Relaxed surfaces of Ta5Ga3 (I4/mcm)

Miller indices refer to the conventional cell with roughly a = 10.2 Å, c = 5.1 Å. A slab's termination, or an adsorbate's site, needn't be the most stable one. Unless it was free, the lattice is the bulk crystal's, which may come from another functional.

A (110) slab with H added as an adsorbate (Ga48HTa80), relaxed in r2SCAN with the first 68 atoms held:
129
Lattice="10.1891 0 0 0 14.4353 0 0 0 29.3353" pbc="T T F"
Ga 1.274 0 6.228
Ga 3.821 0 6.228
Ga 6.368 0 6.228
Ga 8.915 0 6.228
Ga 0 3.758 7.23
Ga 5.095 3.758 7.23
Ga 2.547 10.677 7.23
Ga 7.642 10.677 7.23
Ta 2.547 2.281 7.313
Ta 7.642 2.281 7.313
Ta 0 12.155 7.313
Ta 5.095 12.155 7.313
Ta 2.547 5.245 7.437
Ta 7.642 5.245 7.437
Ta 0 9.19 7.437
Ta 5.095 9.19 7.437
Ta 0 1.203 8.345
Ta 5.095 1.203 8.345
Ta 2.547 13.232 8.345
Ta 7.642 13.232 8.345
Ta 0 6.272 8.392
Ta 5.095 6.272 8.392
Ta 2.547 8.164 8.392
Ta 7.642 8.164 8.392
Ta 1.277 3.631 9.736
Ta 3.817 3.631 9.736
Ta 6.372 3.631 9.736
Ta 8.912 3.631 9.736
Ta 1.27 10.804 9.736
Ta 3.825 10.804 9.736
Ta 6.364 10.804 9.736
Ta 8.919 10.804 9.736
Ga 2.547 1.2 9.768
Ga 7.642 1.2 9.768
Ga 0 13.235 9.768
Ga 5.095 13.235 9.768
Ga 2.547 5.995 9.941
Ga 7.642 5.995 9.941
Ga 0 8.44 9.941
Ga 5.095 8.44 9.941
Ta 0 1.066 11.226
Ta 5.095 1.066 11.226
Ta 2.547 13.369 11.226
Ta 7.642 13.369 11.226
Ta 0 6.192 11.34
Ta 5.095 6.192 11.34
Ta 2.547 8.244 11.34
Ta 7.642 8.244 11.34
Ga 0 3.624 12.147
Ga 5.095 3.624 12.147
Ga 2.547 10.811 12.147
Ga 7.642 10.811 12.147
Ta 2.547 2.162 12.347
Ta 7.642 2.162 12.347
Ta 0 12.274 12.347
Ta 5.095 12.274 12.347
Ta 2.547 5.067 12.432
Ta 7.642 5.067 12.432
Ta 0 9.368 12.432
Ta 5.095 9.368 12.432
Ga 1.274 0 13.352
Ga 3.821 0 13.352
Ga 6.368 0 13.352
Ga 8.915 0 13.352
Ga 1.274 7.218 13.484
Ga 3.821 7.218 13.484
Ga 6.368 7.218 13.484
Ga 8.915 7.218 13.484
Ta 0 2.151 14.405
Ta 5.095 2.151 14.405
Ta 2.547 12.284 14.41
Ta 7.642 12.288 14.405
Ta 0.001 5.057 14.49
Ta 5.094 5.057 14.49
Ta 2.547 9.379 14.495
Ta 7.642 9.38 14.491
Ga 2.547 3.592 14.691
Ga 7.642 3.598 14.688
Ga 0.012 10.842 14.685
Ga 5.082 10.842 14.685
Ta 2.547 1.02 15.505
Ta 7.642 1.032 15.49
Ta 0.002 13.407 15.502
Ta 5.092 13.407 15.502
Ta 2.547 6.154 15.608
Ta 7.642 6.155 15.607
Ta -0.001 8.281 15.606
Ta 5.095 8.281 15.606
Ga 5.1 1.224 16.897
Ga 10.184 1.224 16.897
Ga 2.547 13.203 16.922
Ga 7.642 13.225 16.901
Ta 1.27 3.588 17.101
Ta 3.824 3.588 17.101
Ta 6.366 3.59 17.097
Ta 8.918 3.59 17.097
Ga 0.001 6.02 17.068
Ga 5.093 6.02 17.068
Ga 2.547 8.415 17.077
Ga 7.642 8.416 17.068
Ta 1.269 10.838 17.118
Ta 3.825 10.838 17.118
Ta 6.375 10.85 17.067
Ta 8.909 10.85 17.067
Ta 2.547 0.963 18.437
Ta 7.642 0.967 18.437
Ta 0.029 13.483 18.437
Ta 5.065 13.483 18.437
Ta 2.547 6.017 18.505
Ta 7.642 6.021 18.497
Ta 0 8.41 18.495
Ta 5.094 8.41 18.495
Ta 5.097 1.973 19.402
Ta 10.187 1.973 19.402
Ta 2.547 12.387 19.432
Ta 7.642 12.453 19.39
Ta 5.096 4.941 19.52
Ta 10.187 4.941 19.52
Ta 7.642 9.483 19.525
Ga 2.547 3.463 19.614
Ga 7.642 3.468 19.608
Ta 2.547 9.464 19.567
Ga 5.189 10.97 19.575
Ga 10.094 10.97 19.575
Ga 1.277 7.209 20.631
Ga 3.818 7.209 20.631
Ga 6.368 7.221 20.618
Ga 8.916 7.221 20.618
H 2.547 10.966 20.741

A (110) slab with H added as an adsorbate (Ga48HTa80), relaxed in r2SCAN with the first 68 atoms held:
129
Lattice="10.1891 0 0 0 14.4353 0 0 0 29.3353" pbc="T T F"
Ga 1.274 0 6.228
Ga 3.821 0 6.228
Ga 6.368 0 6.228
Ga 8.915 0 6.228
Ga 0 3.758 7.23
Ga 5.095 3.758 7.23
Ga 2.547 10.677 7.23
Ga 7.642 10.677 7.23
Ta 2.547 2.281 7.313
Ta 7.642 2.281 7.313
Ta 0 12.155 7.313
Ta 5.095 12.155 7.313
Ta 2.547 5.245 7.437
Ta 7.642 5.245 7.437
Ta 0 9.19 7.437
Ta 5.095 9.19 7.437
Ta 0 1.203 8.345
Ta 5.095 1.203 8.345
Ta 2.547 13.232 8.345
Ta 7.642 13.232 8.345
Ta 0 6.272 8.392
Ta 5.095 6.272 8.392
Ta 2.547 8.164 8.392
Ta 7.642 8.164 8.392
Ta 1.277 3.631 9.736
Ta 3.817 3.631 9.736
Ta 6.372 3.631 9.736
Ta 8.912 3.631 9.736
Ta 1.27 10.804 9.736
Ta 3.825 10.804 9.736
Ta 6.364 10.804 9.736
Ta 8.919 10.804 9.736
Ga 2.547 1.2 9.768
Ga 7.642 1.2 9.768
Ga 0 13.235 9.768
Ga 5.095 13.235 9.768
Ga 2.547 5.995 9.941
Ga 7.642 5.995 9.941
Ga 0 8.44 9.941
Ga 5.095 8.44 9.941
Ta 0 1.066 11.226
Ta 5.095 1.066 11.226
Ta 2.547 13.369 11.226
Ta 7.642 13.369 11.226
Ta 0 6.192 11.34
Ta 5.095 6.192 11.34
Ta 2.547 8.244 11.34
Ta 7.642 8.244 11.34
Ga 0 3.624 12.147
Ga 5.095 3.624 12.147
Ga 2.547 10.811 12.147
Ga 7.642 10.811 12.147
Ta 2.547 2.162 12.347
Ta 7.642 2.162 12.347
Ta 0 12.274 12.347
Ta 5.095 12.274 12.347
Ta 2.547 5.067 12.432
Ta 7.642 5.067 12.432
Ta 0 9.368 12.432
Ta 5.095 9.368 12.432
Ga 1.274 0 13.352
Ga 3.821 0 13.352
Ga 6.368 0 13.352
Ga 8.915 0 13.352
Ga 1.274 7.218 13.484
Ga 3.821 7.218 13.484
Ga 6.368 7.218 13.484
Ga 8.915 7.218 13.484
Ta 5.091 2.148 14.405
Ta 10.185 2.149 14.411
Ta 2.552 12.285 14.408
Ta 7.648 12.287 14.404
Ta 5.092 5.054 14.488
Ta 10.186 5.056 14.486
Ta 2.551 9.378 14.488
Ta 7.647 9.379 14.487
Ga 2.55 3.593 14.687
Ga 7.633 3.595 14.686
Ga 0 10.843 14.689
Ga 5.105 10.838 14.688
Ta 2.534 1.032 15.509
Ta 7.63 1.031 15.503
Ta 0.012 13.409 15.503
Ta 5.111 13.401 15.496
Ta 2.547 6.151 15.603
Ta 7.638 6.156 15.604
Ta 0.001 8.285 15.604
Ta 5.099 8.28 15.605
Ga 5.054 1.212 16.898
Ga 10.162 1.218 16.918
Ga 2.578 13.219 16.902
Ga 7.67 13.216 16.9
Ta 1.256 3.587 17.076
Ta 3.809 3.587 17.114
Ta 6.349 3.577 17.089
Ta 8.903 3.597 17.097
Ga 5.084 6.01 17.06
Ga 10.182 6.019 17.057
Ga 2.552 8.414 17.061
Ga 7.652 8.424 17.061
Ta 1.292 10.849 17.083
Ta 3.831 10.84 17.098
Ta 8.928 10.85 17.113
Ta 6.383 10.853 17.098
Ta 5.153 13.483 18.447
Ta 2.493 0.949 18.476
Ta 7.59 0.939 18.46
Ta 2.537 6.031 18.494
Ta 7.619 6.038 18.488
Ta 0.005 8.398 18.496
Ta 5.107 8.391 18.493
Ta 0.028 13.468 18.463
Ta 5.041 1.983 19.394
Ta 10.128 2.104 19.394
Ta 2.62 12.371 19.382
Ta 7.68 12.455 19.404
Ta 5.08 4.946 19.518
Ta 10.162 4.976 19.519
Ta 2.565 9.449 19.527
Ta 7.646 9.491 19.517
Ga 2.484 3.47 19.611
Ga 7.62 3.471 19.609
Ga 0.06 10.947 19.608
Ga 5.102 10.956 19.616
H 1.488 14.038 19.68
Ga 1.268 7.21 20.632
Ga 3.821 7.2 20.624
Ga 6.365 7.215 20.633
Ga 8.906 7.231 20.623
